Relaxed crystal structures

Cu3TaSe4 (P-43m), relaxed in r2SCANh:
{"group": "P-43m", "cell": {"a": 5.68}, "sites": [["Cu", "3c", 0, 0.5, 0.5], ["Ta", "1b", 0.5, 0.5, 0.5], ["Se", "4e", 0.2526, 0.2526, 0.2526]]}

TlCu23Ta8Se32 (P-42m), relaxed in r2SCANh:
{"group": "P-42m", "cell": {"a": 11.416, "c": 11.705}, "sites": [["Tl", "1a", 0, 0, 0], ["Cu", "1b", 0.5, 0.5, 0.5], ["Cu", "1c", 0, 0, 0.5], ["Cu", "1d", 0.5, 0.5, 0], ["Cu", "2e", 0.5, 0, 0], ["Cu", "2f", 0.5, 0, 0.5], ["Cu", "8o", 0.0041, 0.2533, 0.2684], ["Cu", "8o", 0.2502, 0.4987, 0.2495], ["Ta", "2g", 0, 0, 0.2669], ["Ta", "2h", 0.5, 0.5, 0.25], ["Ta", "4m", 0, 0.5, 0.2535], ["Se", "4n", 0.125, 0.125, 0.3846], ["Se", "4n", 0.1355, 0.1355, 0.8299], ["Se", "4n", 0.3779, 0.3779, 0.3715], ["Se", "4n", 0.3778, 0.3778, 0.8713], ["Se", "8o", 0.1199, 0.3755, 0.1321], ["Se", "8o", 0.1251, 0.3823, 0.6235]]}

Cu24Ta7PSe32 (P-43m), relaxed in r2SCANh:
{"group": "P-43m", "cell": {"a": 11.431}, "sites": [["Cu", "6f", 0.25, 0, 0], ["Cu", "6g", 0.2368, 0.5, 0.5], ["Cu", "12h", 0.2497, 0.5, 0], ["Ta", "1a", 0, 0, 0], ["Ta", "3c", 0, 0.5, 0.5], ["Ta", "3d", 0.5, 0, 0], ["P", "1b", 0.5, 0.5, 0.5], ["Se", "4e", 0.1229, 0.1229, 0.1229], ["Se", "4e", 0.6118, 0.6118, 0.6118], ["Se", "12i", 0.1229, 0.1229, 0.623], ["Se", "12i", 0.3757, 0.3757, 0.1215]]}

Cu24Ta7PSe32 (P-43m), relaxed in HSEsol:
{"group": "P-43m", "cell": {"a": 11.366}, "sites": [["Cu", "6f", 0.2499, 0, 0], ["Cu", "6g", 0.2379, 0.5, 0.5], ["Cu", "12h", 0.2497, 0.5, 0], ["Ta", "1a", 0, 0, 0], ["Ta", "3c", 0, 0.5, 0.5], ["Ta", "3d", 0.5, 0, 0], ["P", "1b", 0.5, 0.5, 0.5], ["Se", "4e", 0.1229, 0.1229, 0.1229], ["Se", "4e", 0.6119, 0.6119, 0.6119], ["Se", "12i", 0.1228, 0.1228, 0.623], ["Se", "12i", 0.3759, 0.3759, 0.1215]]}

Cu24Ta8OSe31 (R3m), relaxed in r2SCANh:
{"group": "R3m", "cell": {"a": 16.017, "c": 19.767}, "sites": [["Cu", "9b", 0.0833, 0.9167, 0], ["Cu", "9b", 0.084, 0.916, 0.4979], ["Cu", "9b", 0.2483, 0.7517, 0.3285], ["Cu", "9b", 0.2498, 0.7502, 0.8331], ["Cu", "18c", 0.0009, 0.2492, 0.8321], ["Cu", "18c", 0.0009, 0.2531, 0.3323], ["Ta", "3a", 0, 0, 0.0835], ["Ta", "3a", 0, 0, 0.5808], ["Ta", "9b", 0.1664, 0.8336, 0.9164], ["Ta", "9b", 0.1685, 0.8315, 0.4154], ["O", "3a", 0, 0, 0.6723], ["Se", "3a", 0, 0, 0.2067], ["Se", "9b", 0.0835, 0.9165, 0.8759], ["Se", "9b", 0.0859, 0.9141, 0.3739], ["Se", "9b", 0.1669, 0.8331, 0.0395], ["Se", "9b", 0.1672, 0.8328, 0.5385], ["Se", "9b", 0.2501, 0.7499, 0.2052], ["Se", "9b", 0.2506, 0.7494, 0.709], ["Se", "18c", 0.001, 0.2473, 0.7077], ["Se", "18c", 0.0834, 0.415, 0.8748]]}

Cu24Ta7NbSe32 (P-43m), relaxed in r2SCANh:
{"group": "P-43m", "cell": {"a": 11.37}, "sites": [["Cu", "6f", 0.25, 0, 0], ["Cu", "6g", 0.2503, 0.5, 0.5], ["Cu", "12h", 0.25, 0.5, 0], ["Ta", "1a", 0, 0, 0], ["Ta", "3c", 0, 0.5, 0.5], ["Ta", "3d", 0.5, 0, 0], ["Nb", "1b", 0.5, 0.5, 0.5], ["Se", "4e", 0.1236, 0.1236, 0.1236], ["Se", "4e", 0.6237, 0.6237, 0.6237], ["Se", "12i", 0.1236, 0.1236, 0.6236], ["Se", "12i", 0.3764, 0.3764, 0.1236]]}

Cu24Ta8TeSe31 (R3m), relaxed in r2SCANh:
{"group": "R3m", "cell": {"a": 16.132, "c": 19.689}, "sites": [["Cu", "9b", 0.0831, 0.9169, 0], ["Cu", "9b", 0.0835, 0.9165, 0.4994], ["Cu", "9b", 0.2485, 0.7515, 0.8321], ["Cu", "9b", 0.2501, 0.7499, 0.3325], ["Cu", "18c", 0.0828, 0.4158, 0.9996], ["Cu", "18c", 0.085, 0.4179, 0.4995], ["Ta", "3a", 0, 0, 0.0834], ["Ta", "3a", 0, 0, 0.5824], ["Ta", "9b", 0.1658, 0.8342, 0.9164], ["Ta", "9b", 0.167, 0.833, 0.416], ["Te", "3a", 0, 0, 0.2177], ["Se", "3a", 0, 0, 0.706], ["Se", "9b", 0.0836, 0.9164, 0.8753], ["Se", "9b", 0.0849, 0.9151, 0.3748], ["Se", "9b", 0.1665, 0.8335, 0.04], ["Se", "9b", 0.1668, 0.8332, 0.5396], ["Se", "9b", 0.2512, 0.7488, 0.2079], ["Se", "9b", 0.2512, 0.7488, 0.7084], ["Se", "18c", 0.0833, 0.4132, 0.8749], ["Se", "18c", 0.0848, 0.4162, 0.3749]]}

AgCu23Ta8Se32 (P-42m), relaxed in r2SCANh:
{"group": "P-42m", "cell": {"a": 11.39, "c": 11.486}, "sites": [["Ag", "1a", 0, 0, 0], ["Cu", "1b", 0.5, 0.5, 0.5], ["Cu", "1c", 0, 0, 0.5], ["Cu", "1d", 0.5, 0.5, 0], ["Cu", "2e", 0.5, 0, 0], ["Cu", "2f", 0.5, 0, 0.5], ["Cu", "8o", 0.0016, 0.2513, 0.2565], ["Cu", "8o", 0.2501, 0.4995, 0.2497], ["Ta", "2g", 0, 0, 0.2561], ["Ta", "2h", 0.5, 0.5, 0.25], ["Ta", "4m", 0, 0.5, 0.251], ["Se", "4n", 0.1241, 0.1241, 0.3773], ["Se", "4n", 0.1277, 0.1277, 0.8585], ["Se", "4n", 0.377, 0.377, 0.3728], ["Se", "4n", 0.377, 0.377, 0.8728], ["Se", "8o", 0.1223, 0.3762, 0.1283], ["Se", "8o", 0.124, 0.3785, 0.6256]]}

NaCu23Ta8Se32 (P-42m), relaxed in r2SCANh:
{"group": "P-42m", "cell": {"a": 11.383, "c": 11.623}, "sites": [["Na", "1a", 0, 0, 0], ["Cu", "1b", 0.5, 0.5, 0.5], ["Cu", "1c", 0, 0, 0.5], ["Cu", "1d", 0.5, 0.5, 0], ["Cu", "2e", 0.5, 0, 0], ["Cu", "2f", 0.5, 0, 0.5], ["Cu", "8o", 0.0035, 0.2516, 0.2618], ["Cu", "8o", 0.2501, 0.4993, 0.2497], ["Ta", "2g", 0, 0, 0.2656], ["Ta", "2h", 0.5, 0.5, 0.2499], ["Ta", "4m", 0, 0.5, 0.2519], ["Se", "4n", 0.1258, 0.1258, 0.3825], ["Se", "4n", 0.1272, 0.1272, 0.8471], ["Se", "4n", 0.3774, 0.3774, 0.3721], ["Se", "4n", 0.3772, 0.3772, 0.8721], ["Se", "8o", 0.1214, 0.3759, 0.13], ["Se", "8o", 0.1243, 0.3799, 0.6251]]}

LiCu23Ta8Se32 (P-42m), relaxed in r2SCANh:
{"group": "P-42m", "cell": {"a": 11.374, "c": 11.48}, "sites": [["Li", "1a", 0, 0, 0], ["Cu", "1b", 0.5, 0.5, 0.5], ["Cu", "1c", 0, 0, 0.5], ["Cu", "1d", 0.5, 0.5, 0], ["Cu", "2e", 0.5, 0, 0], ["Cu", "2f", 0.5, 0, 0.5], ["Cu", "8o", 0.0015, 0.2503, 0.2544], ["Cu", "8o", 0.25, 0.4998, 0.2498], ["Ta", "2g", 0, 0, 0.2579], ["Ta", "2h", 0.5, 0.5, 0.2499], ["Ta", "4m", 0, 0.5, 0.2507], ["Se", "4n", 0.1231, 0.1231, 0.8635], ["Se", "4n", 0.1248, 0.1248, 0.3777], ["Se", "4n", 0.3769, 0.3769, 0.3729], ["Se", "4n", 0.3768, 0.3768, 0.8729], ["Se", "8o", 0.1227, 0.3763, 0.1279], ["Se", "8o", 0.1237, 0.3778, 0.6261]]}

Cu24Ta8Se31S (R3m), relaxed in r2SCANh:
{"group": "R3m", "cell": {"a": 16.059, "c": 19.732}, "sites": [["Cu", "9b", 0.0814, 0.9186, 0], ["Cu", "9b", 0.0834, 0.9166, 0.5004], ["Cu", "9b", 0.2501, 0.7499, 0.3337], ["Cu", "9b", 0.2498, 0.7502, 0.8347], ["Cu", "18c", 0.0823, 0.4152, 0.0008], ["Cu", "18c", 0.084, 0.417, 0.5009], ["Ta", "3a", 0, 0, 0.0855], ["Ta", "3a", 0, 0, 0.5836], ["Ta", "9b", 0.1659, 0.8341, 0.9177], ["Ta", "9b", 0.1668, 0.8332, 0.4172], ["Se", "3a", 0, 0, 0.4602], ["Se", "9b", 0.0827, 0.9173, 0.1256], ["Se", "9b", 0.0825, 0.9175, 0.6248], ["Se", "9b", 0.1665, 0.8335, 0.7943], ["Se", "9b", 0.1666, 0.8334, 0.2938], ["Se", "9b", 0.2484, 0.7516, 0.959], ["Se", "9b", 0.2494, 0.7506, 0.4581], ["Se", "18c", 0.0008, 0.2489, 0.9586], ["Se", "18c", 0.0018, 0.2513, 0.4585], ["S", "3a", 0, 0, 0.9688]]}
